Relaxed surfaces of ScZr4N4 (I4/m)

Miller indices refer to the conventional cell with roughly a = 7.3 Å, c = 4.6 Å. A slab's termination, or an adsorbate's site, needn't be the most stable one. Unless it was free, the lattice is the bulk crystal's, which may come from another functional.

A (310) slab with N2ScZr4 beyond the crystal's formula (38 N, 10 Sc and 40 Zr atoms), relaxed in r2SCAN:
88
Lattice="9.1406 0 0 2.2851 11.488 0 0 0 24.4075" pbc="T T F"
N 4.546 9.165 7.534
N 9.165 9.164 7.531
N 6.855 11.465 7.517
Sc 9.14 2.423 7.637
N 4.577 4.576 7.559
N 9.135 4.588 7.566
N 2.286 6.883 7.555
N 6.856 6.882 7.565
Zr 2.284 9.022 7.595
Sc 4.571 2.316 7.676
Zr 2.306 4.725 7.712
Zr 6.835 4.731 7.708
Zr 6.856 9.13 7.662
Zr 4.689 11.315 7.719
Zr 9.022 11.316 7.716
Zr 4.587 6.924 7.775
Zr 9.124 6.922 7.772
Zr 4.572 4.555 9.844
Zr 4.571 0.064 9.877
Zr 9.14 0.1 9.886
N 4.57 2.294 9.885
N 9.142 2.312 9.877
N 2.289 4.594 9.931
N 6.851 4.597 9.931
Zr 9.139 4.559 9.855
N 4.57 6.915 9.935
N 9.14 6.914 9.931
Sc 4.558 9.18 9.918
Sc 9.155 9.179 9.916
N 4.563 11.47 9.877
N 9.148 11.471 9.875
Zr 2.274 2.325 9.975
Zr 6.868 2.329 9.971
Zr 2.285 6.808 9.964
Zr 6.856 6.808 9.968
Zr 4.57 11.44 12.057
Zr 9.141 11.445 12.05
N 4.573 0.006 12.217
N 9.138 0.003 12.202
Zr 4.568 2.195 12.223
Zr 9.142 2.191 12.225
N 2.288 2.288 12.188
N 6.852 2.29 12.187
Sc 2.291 4.595 12.202
Sc 6.85 4.595 12.206
N 2.288 6.9 12.221
N 6.853 6.902 12.22
Zr 4.572 6.995 12.184
Zr 9.139 6.999 12.183
N 4.568 9.184 12.191
N 9.143 9.188 12.206
Zr 2.285 9.233 12.357
Zr 6.856 9.239 12.351
Zr 2.285 2.383 14.439
Zr 6.856 2.383 14.444
Zr 2.272 6.862 14.437
Zr 6.866 6.866 14.433
Sc 4.582 0.011 14.49
Sc 9.126 0.011 14.492
N 4.57 2.276 14.473
N 9.141 2.277 14.476
N 2.289 4.593 14.476
N 6.851 4.596 14.477
N 4.57 6.897 14.523
N 9.139 6.878 14.53
Zr 4.569 9.127 14.53
Zr 9.141 9.091 14.521
N 2.278 9.207 14.532
N 6.863 9.209 14.53
Zr 4.569 4.635 14.563
Zr 9.142 4.632 14.553
Zr 4.553 2.266 16.632
Zr 9.157 2.268 16.635
Zr 2.285 0.06 16.745
Zr 2.306 4.459 16.699
Zr 6.835 4.466 16.695
Sc 4.569 6.875 16.731
Zr 2.404 9.362 16.691
Zr 6.737 9.364 16.689
Zr 6.856 0.168 16.813
N 2.285 2.308 16.843
N 4.564 4.615 16.849
N 9.147 4.603 16.841
Sc 9.141 6.768 16.77
N 4.595 0.025 16.873
N 9.116 0.026 16.876
N 6.855 2.307 16.852
N 4.57 9.214 16.89

A (310) slab with N2ScZr4 beyond the crystal's formula (18 N, 5 Sc and 20 Zr atoms), relaxed in r2SCAN:
43
Lattice="4.5703 0 0 2.2851 11.488 0 0 0 24.4075" pbc="T T F"
N 4.57 9.145 7.518
N 4.57 4.58 7.577
N 2.285 6.874 7.569
Zr 2.285 9.026 7.621
Sc 4.57 2.401 7.659
Zr 2.285 4.729 7.73
Zr 4.57 11.307 7.712
Zr 4.57 6.915 7.781
Zr 4.57 0.084 9.873
Zr 2.285 2.298 9.949
N 4.57 2.317 9.901
N 2.285 4.602 9.949
Zr 4.57 4.551 9.861
N 4.57 6.908 9.946
Sc 4.57 9.189 9.911
N 4.57 11.454 9.881
Zr 2.285 6.826 9.965
Zr 4.57 11.441 12.051
N 4.57 0.005 12.198
Zr 4.57 2.184 12.219
N 2.285 2.29 12.182
Sc 2.285 4.595 12.204
N 2.285 6.9 12.226
Zr 4.57 7.007 12.189
N 4.57 9.185 12.21
Zr 2.285 9.238 12.357
Zr 2.285 2.364 14.443
Sc 0 0.001 14.496
N 4.57 2.283 14.461
N 2.285 4.588 14.459
Zr 4.57 4.64 14.546
Zr 2.285 6.893 14.459
N 4.57 6.873 14.507
Zr 4.57 9.106 14.534
N 2.285 9.224 14.527
Zr 4.57 2.275 16.627
Zr 2.285 4.462 16.677
Sc 4.57 6.789 16.748
Zr 2.285 9.371 16.696
Zr 2.285 0.164 16.787
N 2.285 2.316 16.839
N 4.57 4.61 16.83
N 4.57 0.045 16.889

A (310) slab with ScZr4 beyond the crystal's formula (36 N, 10 Sc and 40 Zr atoms), relaxed in r2SCAN:
86
Lattice="9.1406 0 0 2.2851 11.488 0 0 0 24.4075" pbc="T T F"
N 9.134 4.581 7.491
N 2.303 6.877 7.548
N 6.841 6.879 7.542
N 6.852 11.477 7.532
Sc 9.141 2.415 7.632
N 4.577 4.569 7.599
N 4.551 9.165 7.585
N 9.156 9.181 7.552
Sc 4.569 2.33 7.683
Zr 2.254 4.737 7.707
Zr 6.881 4.745 7.701
Zr 9.122 6.917 7.73
Zr 2.25 9.01 7.68
Zr 6.889 9.104 7.708
Zr 4.695 11.297 7.722
Zr 9.019 11.324 7.717
Zr 4.584 6.93 7.763
Zr 9.138 4.531 9.821
Zr 4.57 4.558 9.847
Zr 4.571 0.069 9.89
Zr 9.142 0.091 9.906
N 4.569 2.297 9.873
N 9.14 2.297 9.862
N 2.305 4.581 9.929
N 6.832 4.586 9.925
N 4.574 6.892 9.92
Sc 4.571 9.182 9.931
Sc 9.143 9.241 9.92
N 4.571 11.466 9.879
N 9.142 11.487 9.89
Zr 2.266 2.333 9.98
Zr 6.874 2.335 9.977
Zr 2.307 6.792 9.962
Zr 6.838 6.797 9.971
Zr 9.142 2.19 12.136
Zr 4.561 11.442 12.076
Zr 9.15 11.464 12.084
N 4.572 0.018 12.223
Zr 4.564 2.214 12.209
N 2.284 2.29 12.198
N 6.855 2.298 12.198
Sc 2.218 4.596 12.203
Sc 6.922 4.594 12.205
N 2.286 6.892 12.209
N 6.857 6.9 12.21
Zr 4.577 6.976 12.199
N 4.568 9.172 12.185
N 9.142 9.198 12.2
N 2.284 11.48 12.208
Zr 9.139 7 12.272
Zr 2.276 9.214 12.323
Zr 6.865 9.236 12.331
Zr 2.303 2.394 14.436
Zr 6.833 2.398 14.445
Zr 2.267 6.855 14.43
Zr 6.875 6.857 14.427
Sc 4.569 0.009 14.477
N 4.567 2.299 14.488
N 2.308 4.605 14.482
N 6.836 4.609 14.479
N 4.571 6.894 14.534
N 9.141 6.893 14.546
Zr 4.569 9.122 14.517
Zr 9.139 9.1 14.501
N 2.284 9.192 14.518
N 6.855 9.213 14.528
Sc 2.283 11.438 14.487
Zr 4.571 4.633 14.561
Zr 9.143 4.659 14.587
Zr 4.557 2.261 16.644
Zr 2.251 0.086 16.699
Zr 6.89 0.18 16.727
Zr 9.159 2.273 16.678
Zr 2.26 4.445 16.706
Zr 6.887 4.453 16.7
Sc 4.571 6.861 16.725
Zr 2.407 9.354 16.691
Zr 6.731 9.381 16.686
N 4.59 0.026 16.822
N 4.563 4.622 16.808
Sc 9.14 6.776 16.776
N 9.125 0.01 16.855
N 2.3 2.311 16.866
N 6.838 2.314 16.86
N 9.148 4.61 16.917
N 4.573 9.202 16.875

A (310) slab with N2Sc2Zr8 beyond the crystal's formula (34 N, 10 Sc and 40 Zr atoms), relaxed in r2SCAN:
84
Lattice="9.1406 0 0 2.2851 11.488 0 0 0 24.4075" pbc="T T F"
N 9.14 4.575 7.494
N 6.837 6.866 7.549
N 9.138 9.161 7.53
N 4.57 4.568 7.622
N 2.305 6.87 7.553
N 4.575 9.144 7.574
Sc 4.566 2.42 7.66
Sc 9.145 2.398 7.659
Zr 2.231 4.741 7.717
Zr 6.909 4.739 7.716
Zr 9.142 6.909 7.725
Zr 2.249 9.015 7.699
Zr 6.891 9.011 7.681
Zr 4.583 11.29 7.727
Zr 9.128 11.316 7.714
Zr 4.569 6.921 7.765
Zr 9.141 4.528 9.826
Zr 4.569 0.093 9.894
Zr 9.142 0.071 9.889
N 4.57 2.323 9.888
N 9.141 2.297 9.885
N 2.304 4.586 9.942
Zr 4.57 4.559 9.859
N 6.836 4.588 9.939
N 4.572 6.89 9.922
Sc 4.576 9.187 9.933
Sc 9.131 9.248 9.912
N 4.578 11.458 9.884
N 9.133 11.481 9.891
Zr 2.279 2.315 9.962
Zr 6.861 2.317 9.962
Zr 2.302 6.802 9.965
Zr 6.842 6.805 9.968
Zr 9.14 2.182 12.124
Zr 4.556 11.443 12.073
Zr 9.154 11.459 12.083
N 4.568 0.019 12.204
Zr 4.568 2.208 12.205
N 2.281 2.29 12.192
N 6.862 2.298 12.193
Sc 2.207 4.594 12.204
Sc 6.933 4.596 12.203
N 2.279 6.892 12.214
N 6.86 6.9 12.216
Zr 4.572 6.982 12.202
N 4.572 9.171 12.203
N 9.139 9.193 12.199
N 2.286 11.485 12.208
Zr 9.141 7.008 12.283
Zr 2.271 9.22 12.324
Zr 6.87 9.236 12.334
Zr 2.298 2.385 14.439
Zr 6.838 2.388 14.443
Zr 2.279 6.873 14.445
Zr 6.861 6.875 14.446
Sc 4.565 0.003 14.475
N 4.568 2.3 14.486
N 2.305 4.602 14.468
Zr 4.57 4.631 14.548
N 6.836 4.605 14.465
N 4.571 6.868 14.519
N 9.14 6.894 14.523
Zr 4.571 9.098 14.513
Zr 9.139 9.119 14.518
N 2.293 9.198 14.517
N 6.848 9.22 14.523
Sc 2.295 11.431 14.495
Zr 9.14 4.662 14.581
Zr 4.572 2.27 16.642
Zr 2.249 0.18 16.726
Zr 6.891 0.175 16.708
Zr 9.139 2.281 16.683
Zr 6.91 4.449 16.69
Zr 2.231 4.451 16.691
Sc 4.575 6.77 16.747
Sc 9.137 6.793 16.748
Zr 2.298 9.363 16.693
Zr 6.843 9.388 16.68
N 4.565 0.047 16.833
N 4.57 4.622 16.786
N 9.143 0.029 16.877
N 2.304 2.324 16.859
N 6.836 2.32 16.854
N 9.141 4.615 16.914

A (310) slab with N2Sc2Zr8 beyond the crystal's formula (34 N, 10 Sc and 40 Zr atoms), relaxed in r2SCAN:
84
Lattice="9.1406 0 0 2.2851 11.488 0 0 0 24.4075" pbc="T T F"
N 2.286 6.87 7.547
N 6.854 6.87 7.55
N 4.57 9.146 7.518
N 4.571 4.585 7.593
Zr 2.295 9.033 7.626
Zr 6.846 9.035 7.632
N 9.141 9.132 7.551
Sc 4.573 2.335 7.696
Sc 9.139 2.304 7.702
Zr 2.375 4.721 7.707
Zr 6.766 4.721 7.705
Zr 4.572 11.31 7.724
Zr 9.139 11.309 7.718
Zr 4.57 6.927 7.786
Zr 9.141 6.98 7.776
Zr 4.571 0.072 9.878
Zr 9.141 0.067 9.874
Zr 2.265 2.312 9.927
N 4.57 2.304 9.919
Zr 6.875 2.314 9.927
N 9.14 2.294 9.921
Zr 9.14 4.547 9.861
Zr 4.571 4.551 9.865
Zr 2.265 6.807 9.942
Zr 6.876 6.805 9.942
Sc 4.568 9.183 9.913
Sc 9.142 9.187 9.915
N 4.574 11.445 9.893
N 9.138 11.445 9.889
N 2.303 4.593 9.966
N 6.838 4.594 9.967
N 4.571 6.907 9.965
N 9.141 6.915 9.964
Zr 9.142 11.446 12.049
Zr 4.569 11.444 12.051
N 4.571 0.011 12.202
N 9.14 0.007 12.202
Zr 4.569 2.176 12.216
Zr 9.142 2.181 12.216
N 2.293 2.282 12.188
N 6.848 2.282 12.189
Sc 2.285 4.596 12.203
Sc 6.855 4.595 12.204
N 2.293 6.908 12.219
N 6.848 6.908 12.219
Zr 4.571 7.014 12.192
Zr 9.14 7.009 12.191
N 4.569 9.179 12.205
N 9.141 9.183 12.205
Zr 2.283 9.232 12.358
Zr 6.857 9.235 12.357
N 4.57 2.283 14.442
N 9.14 2.276 14.443
N 2.303 4.596 14.44
N 6.837 4.597 14.441
Sc 4.572 0.007 14.495
Sc 9.139 0.004 14.492
Zr 2.265 2.385 14.465
Zr 6.876 2.383 14.466
Zr 4.569 4.64 14.542
Zr 9.141 4.643 14.547
Zr 2.265 6.877 14.48
N 4.57 6.886 14.488
Zr 6.876 6.878 14.481
N 9.141 6.896 14.486
Zr 4.57 9.118 14.53
Zr 9.14 9.123 14.534
N 2.288 9.233 14.518
N 6.852 9.233 14.514
Zr 9.14 2.21 16.632
Zr 4.571 2.263 16.621
Zr 2.375 4.469 16.702
Zr 6.766 4.47 16.701
Sc 4.567 6.855 16.711
Sc 9.142 6.887 16.706
Zr 2.287 9.369 16.689
Zr 6.853 9.369 16.684
Zr 2.295 0.156 16.775
Zr 6.845 0.157 16.781
N 4.569 4.605 16.815
N 4.571 0.044 16.889
N 9.14 0.058 16.857
N 2.287 2.32 16.858
N 6.854 2.32 16.861
